Relaxed point defects in Ag2MgSnS4 (I-42m)

Each is one defect in a periodic cell, named by the atoms that it adds and removes. Nearby atoms may have rearranged, and its site needn't be the most stable one. Unless it was free, the lattice is the bulk crystal's, which may come from another functional.

S in place of one Mg atom (Ag12Mg5S25Sn6, charge +1, atomic moments summing to 0.8 μB), loosely relaxed in r2SCAN:
48
Lattice="2.8288 -8.4864 -5.9737 2.8288 8.4864 -5.9737 8.4864 -2.8288 5.9737" pbc="T T T"
Ag 5.88 -2.831 -8.819
S 4.275 -4.163 -7.426
S 7.108 -1.226 -7.392
S 4.338 1.512 -7.294
Mg 8.509 -2.801 -6.088
Sn 5.624 -5.547 -5.945
Sn 5.649 0.009 -5.907
Mg 2.806 2.823 -5.886
Mg 8.489 2.788 -5.866
Sn 5.801 5.525 -5.802
S 13.067 -4.425 -4.931
S 10.06 -1.501 -4.703
S 4.157 -6.855 -4.6
S 7.088 -4.144 -4.621
S 4.21 -1.36 -4.522
S 7.09 1.309 -4.467
S 4.303 4.2 -4.465
Ag 11.101 2.584 -3.206
Ag 5.558 -8.183 -3.107
Ag 8.557 -0.305 -3.079
Ag 8.397 -5.589 -3.004
Ag 5.712 -2.752 -2.993
Ag 2.899 -5.547 -2.932
Ag 5.597 2.631 -2.914
Ag 2.691 -0.109 -2.822
Ag 10.992 -2.347 -2.601
S 9.866 -9.687 -1.532
S 1.417 -1.918 -1.47
S 9.842 1.264 -1.475
S 7.077 4.205 -1.546
S 7.053 -6.996 -1.391
S 9.821 -4.19 -1.383
S 4.352 -4.212 -1.346
S 7.066 -1.399 -1.312
S 4.099 1.392 -1.328
S 11.351 4.939 -0.411
Sn 8.454 2.773 -0.201
Sn 8.514 -8.43 -0.101
Mg 11.321 -5.61 -0.019
Sn 8.448 -2.817 0.077
Mg 5.631 0.058 0.074
S 9.938 -7.108 1.382
S 7.102 1.571 1.387
S 7.025 -4.173 1.5
S 9.875 -1.465 1.494
S 4.152 -1.351 1.513
Ag 8.496 0.128 2.927
Ag 5.671 -2.685 3.056

S in place of one Mg atom (Ag12Mg5S25Sn6, charge -1, atomic moments summing to 0.7 μB), loosely relaxed in r2SCAN:
48
Lattice="2.8288 -8.4864 -5.9737 2.8288 8.4864 -5.9737 8.4864 -2.8288 5.9737" pbc="T T T"
Ag 5.913 -2.943 -8.825
S 4.297 -4.223 -7.388
S 7.153 -1.288 -7.428
S 4.349 1.468 -7.425
Sn 5.726 -5.595 -5.953
Mg 2.845 -2.83 -5.965
Mg 8.572 -2.76 -6.038
Sn 5.699 0.031 -6.013
Mg 8.502 2.843 -5.94
S 13.63 -3.64 -5.35
S 4.327 -7.003 -4.719
S 4.237 4.284 -4.677
S 7.158 -4.142 -4.613
S 4.306 -1.361 -4.617
S 9.988 -1.363 -4.604
S 7.06 1.4 -4.553
S 12.332 -4.632 -4.2
Ag 5.681 -8.284 -3.096
Ag 3.013 -5.63 -3.126
Ag 5.665 2.948 -3.067
Ag 8.433 -5.64 -2.999
Ag 5.646 -2.852 -3.011
Ag 8.523 -0.021 -3.014
Ag 2.916 0.078 -3.023
Ag 11.208 -2.669 -2.838
S 1.564 -1.427 -1.554
S 9.903 -9.867 -1.387
S 7.082 -7.049 -1.376
S 4.279 -4.26 -1.41
S 9.851 -4.225 -1.378
S 7.092 -1.435 -1.423
S 4.29 1.527 -1.447
S 9.836 1.471 -1.407
S 7.138 4.245 -1.448
Sn 8.565 -8.455 -0.066
Sn 2.821 -2.812 -0.125
Mg 5.528 -0.081 -0.059
Mg 11.293 -0.002 -0.065
Sn 8.462 -2.813 0.024
Sn 8.246 2.652 -0.018
S 9.882 -7.059 1.418
S 7.08 -4.191 1.438
S 4.15 -1.473 1.392
S 9.877 -1.397 1.384
S 6.918 1.268 1.434
Ag 8.508 -5.613 3.01
Ag 5.701 -2.664 2.975
Ag 8.455 0.007 3.051

S in place of one Mg atom (Ag12Mg5S25Sn6, charge +3, atomic moments summing to 0.8 μB), loosely relaxed in r2SCAN:
48
Lattice="2.8288 -8.4864 -5.9737 2.8288 8.4864 -5.9737 8.4864 -2.8288 5.9737" pbc="T T T"
Ag 5.562 -2.79 -9.056
S 6.974 -1.338 -7.489
S 4.223 -4.264 -7.391
S 4.272 1.485 -7.445
Mg 8.416 -2.739 -6.058
Sn 5.693 -5.587 -5.981
Sn 5.61 0.032 -6.034
Sn 11.304 -0.039 -5.769
S 13.536 -3.028 -5.736
S 7.101 -4.189 -4.602
S 12.317 -4.241 -4.562
S 4.284 -1.429 -4.603
S 7.001 1.424 -4.606
S 4.21 4.33 -4.623
S 4.445 -6.931 -4.455
S 9.795 -1.391 -4.483
Ag 2.958 -0.021 -3.052
Ag 5.476 2.764 -3.077
Ag 8.481 5.428 -3.099
Ag 5.699 -8.445 -3.009
Ag 3.006 -5.649 -2.953
Ag 8.389 -5.603 -2.998
Ag 5.711 -2.814 -3.024
Ag 8.337 0.06 -2.994
Ag 11.165 -2.692 -2.819
S 1.696 -1.406 -1.456
S 9.827 1.516 -1.508
S 6.91 4.207 -1.539
S 7.239 -7.213 -1.389
S 9.856 -4.287 -1.411
S 4.397 -4.248 -1.385
S 7.091 -1.443 -1.387
S 4.187 1.413 -1.414
S 9.758 -10.329 -1.094
Sn 8.232 2.728 -0.181
Mg 11.289 0.08 -0.091
Mg 5.761 -5.748 -0.008
Mg 11.287 -5.696 0.014
Sn 2.924 -2.877 -0.02
Sn 8.515 -2.83 -0.019
Mg 5.603 -0.061 0.008
S 10.007 -1.477 1.337
S 7.213 -4.301 1.426
S 7.013 1.409 1.417
S 9.931 -7.142 1.541
S 4.256 -1.482 1.5
Ag 8.891 0.291 2.612
Ag 8.651 -5.526 3.098

S in place of one Sn atom (Ag12Mg6S25Sn5, charge +1, atomic moments summing to 0.7 μB), loosely relaxed in r2SCAN:
48
Lattice="2.8288 -8.4864 -5.9737 2.8288 8.4864 -5.9737 8.4864 -2.8288 5.9737" pbc="T T T"
Ag 5.641 -2.981 -9.067
Ag 8.377 -0.091 -8.85
Ag 5.69 2.76 -8.856
S 4.26 -4.296 -7.372
S 6.771 -1.401 -7.358
S 4.444 1.054 -7.362
S 5.611 -0.151 -6.06
Sn 11.322 -0.009 -5.953
Mg 2.957 2.726 -5.978
Sn 5.628 -5.666 -5.92
Mg 8.441 -2.816 -5.915
S 4.323 -1.221 -4.8
S 12.727 -4.296 -4.574
S 4.346 4.193 -4.582
S 4.251 -7.099 -4.545
S 6.99 -4.234 -4.52
S 9.899 -1.373 -4.521
S 7.145 1.716 -4.439
Ag 5.601 -2.617 -3.078
Ag 8.498 0.251 -3.093
Ag 11.279 2.8 -3.051
Ag 8.429 -5.695 -2.995
Ag 11.287 -2.88 -3.031
Ag 2.682 0.117 -2.868
Ag 5.708 2.816 -2.83
S 4.253 -4.13 -1.486
S 7.131 -1.349 -1.455
S 9.873 -9.881 -1.4
S 7.063 -7.144 -1.395
S 9.838 -4.238 -1.435
S 1.415 -1.483 -1.428
S 4.208 1.444 -1.356
S 9.976 1.384 -1.358
S 7.127 4.257 -1.342
Mg 11.272 -5.687 -0.06
Sn 8.476 -2.789 -0.051
Mg 5.704 -5.572 -0.031
Sn 2.844 -2.823 -0.008
Mg 5.665 -0.018 0.026
Sn 8.516 2.773 0.007
S 9.927 -7.142 1.447
S 7.124 -4.158 1.395
S 4.174 -1.417 1.445
S 9.926 -1.448 1.361
S 7.096 1.426 1.426
Ag 5.66 -2.808 2.978
Ag 8.507 -0.044 2.966
Mg 8.483 -2.848 5.95

Ag in place of one S atom (Ag13Mg6S23Sn6, charge +1), loosely relaxed in r2SCAN:
48
Lattice="2.8288 -8.4864 -5.9737 2.8288 8.4864 -5.9737 8.4864 -2.8288 5.9737" pbc="T T T"
Ag 5.681 -2.821 -9.094
Ag 5.338 3.122 -8.652
Ag 8.785 -0.371 -8.613
S 4.42 -4.164 -7.369
S 6.984 -1.448 -7.362
S 4.216 1.335 -7.379
Mg 8.419 -2.9 -5.965
Mg 2.932 -2.762 -6.048
Sn 5.672 0.017 -5.946
Sn 11.134 0.001 -5.936
Sn 5.612 -5.845 -5.84
Ag 3.036 -6.124 -5.496
S 7.078 -4.34 -4.561
S 12.649 -4.272 -4.589
S 7.078 1.42 -4.576
S 4.301 4.257 -4.61
S 4.273 -1.357 -4.547
S 9.822 -1.413 -4.528
Ag 5.73 -2.842 -3.103
Ag 8.569 -5.643 -3.039
Ag 11.234 -2.861 -2.998
Ag 2.958 0.17 -2.996
Ag 5.745 2.917 -2.99
Ag 8.412 0.007 -2.921
Ag 11.348 2.838 -2.933
S 1.559 -1.406 -1.491
S 9.833 -9.815 -1.368
S 7.099 -7.016 -1.432
S 4.286 -4.158 -1.423
S 9.86 -4.233 -1.38
S 7.069 -1.491 -1.398
S 9.888 1.432 -1.411
S 4.324 1.528 -1.421
S 7.153 4.286 -1.399
Mg 11.084 5.318 -0.309
Mg 5.685 0.036 -0.074
Mg 5.653 -5.617 0.013
Sn 2.853 -2.821 -0.008
Sn 8.5 -2.815 0.023
Mg 11.298 -0.022 0.014
Sn 8.438 2.778 -0.005
S 9.894 -7.114 1.339
S 7.134 -4.243 1.44
S 9.859 -1.414 1.444
S 4.19 -1.328 1.357
S 7.12 1.365 1.412
Ag 5.602 -2.806 2.869
Ag 8.627 0.109 3.088

Ag in place of one S atom (Ag13Mg6S23Sn6, charge +3), loosely relaxed in r2SCAN:
48
Lattice="2.8288 -8.4864 -5.9737 2.8288 8.4864 -5.9737 8.4864 -2.8288 5.9737" pbc="T T T"
Ag 5.655 -2.737 -9.074
Ag 8.719 -0.401 -8.605
Ag 5.285 3.128 -8.637
S 4.511 -4.214 -7.376
S 4.184 1.314 -7.382
S 6.935 -1.48 -7.338
Mg 8.441 -2.901 -5.955
Mg 2.986 -2.784 -5.998
Sn 11.122 0.047 -5.955
Sn 5.767 -5.874 -5.885
Sn 5.633 0.03 -5.926
Mg 8.426 2.906 -5.934
Ag 3.108 -6.015 -5.637
S 12.611 -4.271 -4.626
S 9.836 -1.404 -4.551
S 4.248 4.275 -4.587
S 7.108 -4.355 -4.504
S 4.281 -1.357 -4.476
S 7.062 1.389 -4.541
Ag 5.717 -2.866 -3.091
Ag 5.739 2.934 -3.051
Ag 11.219 -2.866 -3.027
Ag 2.942 0.239 -2.964
Ag 8.541 -5.645 -2.934
Ag 8.422 -0.026 -2.936
Ag 11.401 2.808 -2.887
S 1.546 -1.349 -1.48
S 9.862 -9.687 -1.439
S 6.993 -7.018 -1.441
S 9.938 -4.269 -1.361
S 4.226 -4.139 -1.414
S 7.139 -1.561 -1.396
S 9.862 1.417 -1.428
S 4.464 1.474 -1.428
S 7.122 4.279 -1.435
Mg 10.897 5.266 -0.492
Sn 2.811 -2.79 0.014
Mg 5.733 -0.097 -0.037
Mg 11.283 -0.027 0.005
Sn 8.415 2.764 -0.041
Sn 8.534 -2.884 0.055
S 9.917 -7.123 1.334
S 4.196 -1.374 1.414
S 7.052 1.415 1.429
S 7.159 -4.29 1.47
S 9.862 -1.419 1.483
Ag 5.702 -2.82 2.932
Ag 8.647 0.316 2.946

Ag in place of one S atom (Ag13Mg6S23Sn6, charge -1), loosely relaxed in r2SCAN:
48
Lattice="2.8288 -8.4864 -5.9737 2.8288 8.4864 -5.9737 8.4864 -2.8288 5.9737" pbc="T T T"
Ag 5.67 -2.912 -9.092
Ag 8.609 -0.295 -8.732
Ag 5.423 3.075 -8.593
S 4.409 -4.198 -7.355
S 6.953 -1.477 -7.386
S 4.256 1.3 -7.415
Mg 8.431 -2.885 -5.971
Mg 3.054 -2.701 -5.983
Sn 5.757 0.059 -5.952
Sn 5.485 -5.873 -5.71
Ag 2.779 -6.08 -5.558
S 7.056 -4.311 -4.624
S 12.62 -4.345 -4.559
S 9.788 -1.423 -4.642
S 4.303 4.228 -4.64
S 4.386 -1.277 -4.509
S 7.095 1.48 -4.54
Ag 5.808 -2.84 -3.064
Ag 11.161 -2.782 -3.097
Ag 8.489 5.52 -3.071
Ag 8.517 -5.619 -2.99
Ag 8.471 -0.087 -2.999
Ag 2.976 0.202 -3.006
Ag 5.602 2.816 -2.939
Ag 11.457 2.77 -2.86
S 6.623 -6.743 -1.789
S 9.952 -10.024 -1.474
S 9.937 -4.232 -1.382
S 4.326 -4.077 -1.374
S 1.598 -1.354 -1.42
S 9.863 1.425 -1.428
S 7.109 4.196 -1.409
S 7.098 -1.457 -1.33
S 4.261 1.479 -1.29
Mg 11.019 5.203 -0.333
Sn 8.283 -8.188 -0.155
Mg 11.335 -0.024 -0.067
Mg 5.646 -5.56 0.006
Sn 2.878 -2.802 0.016
Sn 8.547 -2.844 0.018
Mg 5.656 0.004 0.026
Sn 8.402 2.731 0.012
S 7.232 -4.311 1.435
S 9.915 -1.394 1.39
S 10.256 -6.856 1.544
S 4.232 -1.414 1.462
S 7.102 1.359 1.482
Ag 8.606 0.013 3.132

Ag in place of one S atom (Ag13Mg6S23Sn6, charge -3), loosely relaxed in r2SCAN:
48
Lattice="2.8288 -8.4864 -5.9737 2.8288 8.4864 -5.9737 8.4864 -2.8288 5.9737" pbc="T T T"
S 5.158 -0.008 -10.054
Ag 5.306 -2.34 -9.146
Ag 8.758 -0.341 -8.588
Ag 5.1 2.966 -8.428
S 4.364 -4.076 -7.469
S 6.991 -1.389 -7.206
S 4.003 1.336 -6.972
Mg 8.591 -2.893 -6.078
Mg 8.529 2.627 -6.101
Sn 5.752 5.406 -6.122
Sn 5.618 -5.739 -5.991
Mg 2.893 -2.852 -5.98
Sn 11.516 -0.211 -5.89
Sn 5.64 0.009 -5.789
S 7.211 -4.298 -4.728
S 10.02 -1.553 -4.534
S 7.065 1.446 -4.48
S 3.943 4.52 -4.51
S 4.252 -1.458 -4.446
Ag 4.24 -6.961 -4.04
Ag 5.552 3.154 -3.181
Ag 8.511 -5.803 -3.129
Ag 5.641 -3.105 -3.064
Ag 11.117 2.736 -3.062
Ag 8.489 -0.14 -3.015
Ag 11.418 -3.076 -2.877
Ag 2.799 0.051 -2.895
S 4.723 -5.267 -2.209
S 9.934 -9.91 -1.596
S 1.39 -1.568 -1.588
S 4.303 1.551 -1.594
S 6.973 -1.573 -1.489
S 7.152 4.251 -1.544
S 9.816 -4.326 -1.387
S 9.786 1.324 -1.427
S 7.362 -7.237 -1.28
Mg 5.61 0.067 -0.142
Sn 8.394 -2.876 -0.023
Mg 11.086 0.103 0.223
Sn 8.698 3.045 0.15
S 3.99 -1.128 1.236
S 7.098 1.38 1.217
S 6.915 -4.238 1.326
S 9.98 -7.162 1.448
S 9.69 -1.513 1.487
Ag 5.312 -2.608 2.776
Ag 8.473 0.293 3.01
Mg 8.597 -2.864 5.628

Ag in place of one S atom (Ag13Mg6S23Sn6, charge +2, atomic moments summing to 0.7 μB), loosely relaxed in r2SCAN:
48
Lattice="2.8288 -8.4864 -5.9737 2.8288 8.4864 -5.9737 8.4864 -2.8288 5.9737" pbc="T T T"
Ag 5.636 -2.756 -9.073
Ag 8.741 -0.389 -8.609
Ag 5.293 3.128 -8.634
S 4.2 1.315 -7.376
S 4.467 -4.187 -7.349
S 6.952 -1.476 -7.349
Mg 8.443 -2.904 -5.971
Mg 2.956 -2.765 -6.005
Sn 5.654 0.022 -5.927
Sn 11.126 0.023 -5.95
Mg 8.454 2.886 -5.94
Sn 5.722 -5.866 -5.845
Ag 3.088 -6.05 -5.596
S 12.614 -4.27 -4.626
S 9.829 -1.41 -4.551
S 7.074 1.401 -4.559
S 4.254 4.279 -4.593
S 7.113 -4.341 -4.524
S 4.284 -1.359 -4.499
Ag 5.717 -2.873 -3.093
Ag 8.557 -5.651 -2.968
Ag 11.22 -2.86 -3.016
Ag 2.954 0.217 -2.981
Ag 5.736 2.936 -3.037
Ag 8.41 -0.024 -2.925
Ag 11.391 2.808 -2.898
S 1.561 -1.372 -1.484
S 9.866 -9.722 -1.418
S 7.038 -7.021 -1.435
S 4.248 -4.157 -1.408
S 9.905 -4.246 -1.362
S 7.102 -1.537 -1.391
S 9.873 1.414 -1.419
S 4.407 1.505 -1.423
S 7.147 4.279 -1.433
Mg 10.938 5.258 -0.465
Mg 5.7 -0.05 -0.06
Sn 2.826 -2.809 0.01
Sn 8.521 -2.848 0.047
Mg 11.293 -0.029 0.012
Sn 8.416 2.761 -0.034
S 9.907 -7.127 1.335
S 4.195 -1.363 1.397
S 7.064 1.393 1.414
S 7.159 -4.276 1.462
S 9.859 -1.409 1.474
Ag 5.693 -2.808 2.912
Ag 8.655 0.292 2.977

Ag in place of one Mg atom (Ag13Mg5S24Sn6, charge -1), relaxed in r2SCAN:
48
Lattice="2.8288 -8.4864 -5.9737 2.8288 8.4864 -5.9737 8.4864 -2.8288 5.9737" pbc="T T T"
Ag 5.646 -2.872 -8.975
S 4.28 -4.269 -7.351
S 7.048 -1.398 -7.399
S 4.262 1.395 -7.396
Mg 2.831 -2.835 -5.973
Mg 8.51 -2.812 -5.996
Ag 14.137 -2.832 -5.969
Sn 5.662 0.003 -5.998
Mg 8.489 2.835 -5.955
Sn 5.666 -5.655 -5.921
S 7.094 -4.225 -4.571
S 4.279 -1.388 -4.586
S 9.927 -1.377 -4.585
S 7.041 1.39 -4.569
S 4.276 4.255 -4.593
S 4.307 -7.006 -4.514
S 12.66 -4.314 -4.506
Ag 5.667 -8.472 -2.989
Ag 8.479 -5.675 -2.989
Ag 2.849 -5.623 -2.994
Ag 5.657 -2.84 -2.991
Ag 11.283 -2.847 -2.985
Ag 2.85 -0.009 -2.983
Ag 8.491 -0.006 -2.992
Ag 5.645 2.835 -2.981
Ag 11.31 2.797 -2.98
Ag 8.453 5.681 -2.986
S 9.83 -9.839 -1.47
S 1.47 -1.481 -1.478
S 7.071 -7.068 -1.393
S 4.249 -4.233 -1.396
S 9.86 -4.225 -1.385
S 7.092 -1.439 -1.399
S 9.852 1.431 -1.393
S 4.216 1.45 -1.395
S 7.094 4.208 -1.404
Sn 8.5 -8.484 -0.042
Sn 2.816 -2.819 -0.045
Sn 8.481 -2.824 0.022
Mg 5.634 -0.007 -0.008
Mg 11.315 0.008 -0.015
Sn 8.477 2.83 0.044
S 9.872 -7.09 1.392
S 7.088 -4.215 1.425
S 4.204 -1.441 1.387
S 9.89 -1.427 1.407
S 7.064 1.404 1.402
Ag 8.489 0.019 3.003

Ag in place of one Sn atom (Ag13Mg6S24Sn5, charge -3), relaxed in r2SCAN:
48
Lattice="2.8288 -8.4864 -5.9737 2.8288 8.4864 -5.9737 8.4864 -2.8288 5.9737" pbc="T T T"
Mg 5.641 0.002 -11.852
Ag 8.426 -0.079 -8.955
Ag 5.714 -2.797 -8.924
Ag 5.603 2.848 -8.911
S 4.231 -4.283 -7.399
S 7.11 -1.462 -7.43
S 4.201 1.483 -7.434
Mg 8.434 -2.789 -6.05
Sn 5.647 -5.633 -5.978
Sn 11.266 -0.006 -5.97
Mg 2.885 2.789 -6.027
Sn 5.664 5.621 -5.967
Mg 2.861 -2.793 -5.938
Ag 5.67 0.03 -5.937
Mg 8.462 2.792 -5.911
S 7.066 -4.27 -4.575
S 9.914 -1.438 -4.598
S 4.252 4.26 -4.574
S 4.271 -7.013 -4.543
S 12.672 -4.275 -4.515
S 4.175 -1.482 -4.523
S 7.153 1.493 -4.487
Ag 8.476 -5.682 -3.003
Ag 5.63 -2.763 -3.022
Ag 2.848 -0.086 -3.012
Ag 8.5 0.045 -3.047
Ag 5.689 2.798 -3.016
Ag 11.332 2.809 -2.968
Ag 8.462 5.631 -3.004
Ag 11.332 -2.756 -2.917
S 9.863 -9.913 -1.374
S 7.081 -7.094 -1.426
S 4.264 -4.211 -1.386
S 9.863 -4.247 -1.42
S 7.152 -1.447 -1.433
S 9.887 1.442 -1.367
S 4.185 1.451 -1.429
S 7.098 4.216 -1.378
S 1.403 -1.426 -1.328
Mg 5.667 -0.005 -0.102
Sn 8.53 -2.82 0.001
Sn 8.497 2.836 0.002
S 4.259 -1.418 1.345
S 9.855 -7.092 1.354
S 7.133 -4.206 1.403
S 9.885 -1.413 1.422
S 7.075 1.407 1.366
Ag 8.449 -0.029 2.995

Ag in place of one Sn atom (Ag13Mg6S24Sn5, charge -2, atomic moments summing to 0.8 μB), relaxed in r2SCAN:
48
Lattice="2.8288 -8.4864 -5.9737 2.8288 8.4864 -5.9737 8.4864 -2.8288 5.9737" pbc="T T T"
Mg 5.639 0 -11.86
Ag 5.742 -2.795 -8.954
Ag 8.452 -0.078 -8.968
Ag 5.59 2.843 -8.943
S 4.243 -4.27 -7.408
S 7.065 -1.401 -7.441
S 4.252 1.424 -7.437
Sn 5.644 -5.632 -5.985
Mg 2.857 -2.792 -5.951
Mg 8.403 -2.767 -6.034
Sn 11.282 0.002 -5.976
Mg 2.9 2.754 -6.01
Sn 5.666 5.63 -5.962
Ag 5.684 0.04 -5.92
Mg 8.476 2.8 -5.918
S 7.045 -4.257 -4.572
S 9.902 -1.413 -4.591
S 4.269 4.242 -4.556
S 4.276 -7.017 -4.548
S 12.667 -4.285 -4.516
S 4.188 -1.462 -4.537
S 7.156 1.473 -4.486
Ag 8.475 -5.667 -3.006
Ag 5.594 -2.776 -3.011
Ag 11.329 -2.736 -2.954
Ag 2.843 -0.094 -3.006
Ag 8.517 0.052 -3.024
Ag 5.702 2.786 -3.013
Ag 11.319 2.82 -2.967
Ag 8.47 5.622 -2.994
S 9.865 -9.91 -1.376
S 7.085 -7.094 -1.423
S 4.237 -4.23 -1.382
S 9.869 -4.231 -1.429
S 7.131 -1.446 -1.436
S 4.185 1.447 -1.43
S 9.905 1.431 -1.353
S 7.078 4.226 -1.372
S 1.403 -1.436 -1.329
Mg 5.66 -0.004 -0.084
Sn 8.518 -2.822 -0.009
Sn 8.484 2.828 0.005
S 9.856 -7.084 1.368
S 7.129 -4.205 1.402
S 4.257 -1.428 1.366
S 9.889 -1.434 1.42
S 7.073 1.407 1.378
Ag 8.462 -0.032 2.992

Mg in place of one S atom (Ag12Mg7S23Sn6, charge +2), loosely relaxed in r2SCAN:
48
Lattice="2.8288 -8.4864 -5.9737 2.8288 8.4864 -5.9737 8.4864 -2.8288 5.9737" pbc="T T T"
Ag 5.579 -2.886 -9.064
Ag 8.697 -0.399 -8.582
Ag 5.264 3.204 -8.514
S 4.211 1.309 -7.387
S 6.917 -1.506 -7.346
S 4.375 -4.227 -7.212
Mg 3.032 -5.821 -5.991
Mg 8.456 -2.866 -5.972
Mg 2.964 -2.613 -5.988
Mg 2.832 2.803 -5.976
Sn 5.593 5.711 -5.953
Sn 5.692 0.042 -5.928
Sn 11.103 -0.009 -5.934
Sn 5.771 -5.96 -5.616
S 12.622 -4.344 -4.624
S 7.106 1.446 -4.574
S 4.273 4.25 -4.578
S 7.183 -4.297 -4.506
S 9.828 -1.398 -4.495
S 4.308 -1.291 -4.471
Ag 5.719 -2.866 -3.103
Ag 11.278 -2.891 -3.05
Ag 5.836 3.011 -2.998
Ag 8.556 -5.673 -2.923
Ag 8.404 0.047 -2.893
Ag 3.023 0.243 -2.881
S 1.517 -1.31 -1.464
S 9.877 -9.786 -1.382
S 7.06 -7.045 -1.424
S 9.897 -4.207 -1.381
S 4.254 -4.081 -1.388
S 7.099 -1.505 -1.4
S 9.893 1.469 -1.395
S 4.437 1.607 -1.377
S 7.257 4.321 -1.361
Mg 10.567 4.89 -0.793
Mg 5.66 -0.045 -0.091
Mg 5.636 -5.578 0.001
Sn 8.537 -2.797 0.024
Sn 8.354 2.676 0.066
S 10.001 -7.212 1.295
S 7.21 -4.288 1.431
S 4.15 -1.328 1.392
S 9.935 -1.442 1.452
S 7.016 1.3 1.467
Ag 5.573 -2.924 2.733
Ag 8.784 0.232 2.914
Ag 8.61 -5.662 3.049

Mg in place of one S atom (Ag12Mg7S23Sn6, charge -2), loosely relaxed in r2SCAN:
48
Lattice="2.8288 -8.4864 -5.9737 2.8288 8.4864 -5.9737 8.4864 -2.8288 5.9737" pbc="T T T"
Mg 5.603 -0.338 -11.615
Ag 5.605 2.525 -8.861
Ag 5.725 -2.942 -8.757
S 7.095 -1.334 -7.42
S 4.171 1.288 -7.229
S 4.315 -4.402 -7.148
Mg 8.676 -2.622 -6.035
Sn 5.636 5.68 -5.955
Mg 3 -2.732 -5.874
Sn 5.755 -0.021 -5.932
Mg 2.798 2.797 -5.88
Mg 3.047 -5.94 -5.687
Sn 6.107 -5.817 -5.598
S 10.08 -1.237 -4.655
S 7.157 1.44 -4.611
S 7.45 -3.988 -4.524
S 4.266 4.25 -4.538
S 12.575 -4.538 -4.356
S 4.363 -1.317 -4.435
Ag 4.652 -7.613 -3.987
Ag 11.251 -2.772 -3.06
Ag 5.763 -2.927 -2.992
Ag 8.556 -0.078 -3.037
Ag 11.315 2.73 -3.033
Ag 5.83 2.939 -3.005
Ag 8.332 -5.694 -2.785
Ag 2.872 0.023 -2.747
S 6.338 -7.03 -2.095
S 4.122 -4.161 -1.468
S 4.527 1.417 -1.482
S 9.939 -4.299 -1.362
S 1.337 -1.469 -1.359
S 7.253 4.293 -1.409
S 7.172 -1.488 -1.345
S 9.863 1.382 -1.348
S 10.056 -10.089 -1.228
Sn 8.36 -8.129 -0.361
Mg 5.597 -5.68 -0.269
Sn 8.542 -2.911 0.038
Mg 5.66 -0.114 0.02
Sn 8.388 2.72 0.056
S 7.062 -4.341 1.332
S 10.192 -7.067 1.524
S 9.896 -1.519 1.497
S 4.025 -1.295 1.47
S 6.996 1.342 1.497
Ag 5.694 -2.701 2.823
Ag 8.446 -0.065 3.061

Mg in place of one S atom (Ag12Mg7S23Sn6, charge +1, atomic moments summing to 0.7 μB), loosely relaxed in r2SCAN:
48
Lattice="2.8288 -8.4864 -5.9737 2.8288 8.4864 -5.9737 8.4864 -2.8288 5.9737" pbc="T T T"
Ag 5.541 -2.925 -9.059
Ag 8.622 -0.327 -8.608
Ag 5.316 3.205 -8.496
S 6.891 -1.513 -7.372
S 4.229 1.311 -7.412
S 4.362 -4.26 -7.219
Mg 2.948 -5.817 -6.003
Mg 8.417 -2.894 -5.99
Sn 11.012 0.048 -5.977
Mg 3.006 -2.625 -5.934
Sn 5.714 0.058 -5.94
Sn 5.622 5.706 -5.932
Sn 5.717 -5.976 -5.605
S 12.62 -4.343 -4.623
S 7.106 1.464 -4.564
S 4.262 4.245 -4.585
S 7.138 -4.309 -4.532
S 9.708 -1.468 -4.493
S 4.355 -1.266 -4.458
Ag 11.234 -2.851 -3.084
Ag 5.757 -2.849 -3.078
Ag 5.781 2.974 -2.984
Ag 8.559 -5.633 -2.927
Ag 8.427 0.029 -2.902
Ag 3.016 0.237 -2.882
S 6.887 -6.908 -1.556
S 9.958 -9.886 -1.451
S 1.556 -1.332 -1.454
S 9.942 -4.221 -1.365
S 4.292 -4.053 -1.358
S 7.112 -1.492 -1.355
S 9.892 1.494 -1.41
S 7.225 4.298 -1.386
S 4.414 1.576 -1.339
Mg 10.634 4.874 -0.779
Mg 5.641 -5.552 0.016
Sn 8.559 -2.825 0.029
Mg 5.658 -0.047 -0.039
Mg 11.327 -0.015 -0.046
Sn 8.346 2.693 0.056
S 10.146 -7.12 1.354
S 9.971 -1.44 1.415
S 4.155 -1.34 1.441
S 7.239 -4.298 1.457
S 7.03 1.317 1.485
Ag 5.65 -2.878 2.779
Ag 8.738 0.127 2.935
Ag 8.704 -5.723 3.019

Mg in place of one S atom (Ag12Mg7S23Sn6, charge -1, atomic moments summing to 0.5 μB), loosely relaxed in r2SCAN:
48
Lattice="2.8288 -8.4864 -5.9737 2.8288 8.4864 -5.9737 8.4864 -2.8288 5.9737" pbc="T T T"
Ag 5.73 -2.95 -8.797
Ag 5.64 2.77 -8.714
S 7.096 -1.35 -7.456
S 4.228 1.288 -7.314
S 4.313 -4.407 -7.175
Mg 8.581 -2.726 -6.045
Sn 5.782 -0.014 -5.962
Mg 3.003 -2.707 -5.873
Mg 2.841 2.788 -5.936
Sn 5.682 5.697 -5.9
Mg 2.959 -5.893 -5.709
Sn 5.954 -5.852 -5.706
S 7.318 -4.157 -4.579
S 9.978 -1.352 -4.639
S 7.152 1.432 -4.595
S 4.284 4.238 -4.553
S 4.391 -1.302 -4.463
S 12.61 -4.514 -4.38
Ag 4.68 -7.51 -3.924
Ag 5.813 -2.878 -3.032
Ag 11.237 -2.806 -3.047
Ag 8.551 -0.077 -3.02
Ag 11.346 2.738 -2.993
Ag 5.839 2.928 -3.007
Ag 2.906 0.052 -2.808
Ag 8.328 -5.734 -2.739
S 6.324 -7.047 -2.03
S 9.925 -4.307 -1.369
S 4.239 -4.078 -1.397
S 1.433 -1.464 -1.373
S 4.485 1.447 -1.439
S 9.876 1.384 -1.363
S 7.246 4.265 -1.396
S 7.163 -1.478 -1.334
S 10.039 -10.06 -1.222
Sn 8.231 -8.179 -0.291
Mg 5.628 -5.664 -0.193
Sn 8.544 -2.902 0.037
Mg 5.668 -0.101 0.053
Sn 8.412 2.711 0.057
Mg 11.22 5.263 0.168
S 7.109 -4.336 1.376
S 10.214 -7.055 1.533
S 9.935 -1.51 1.46
S 4.05 -1.274 1.525
S 7.018 1.363 1.51
Ag 5.66 -2.761 2.827
Ag 8.456 -0.107 3.015
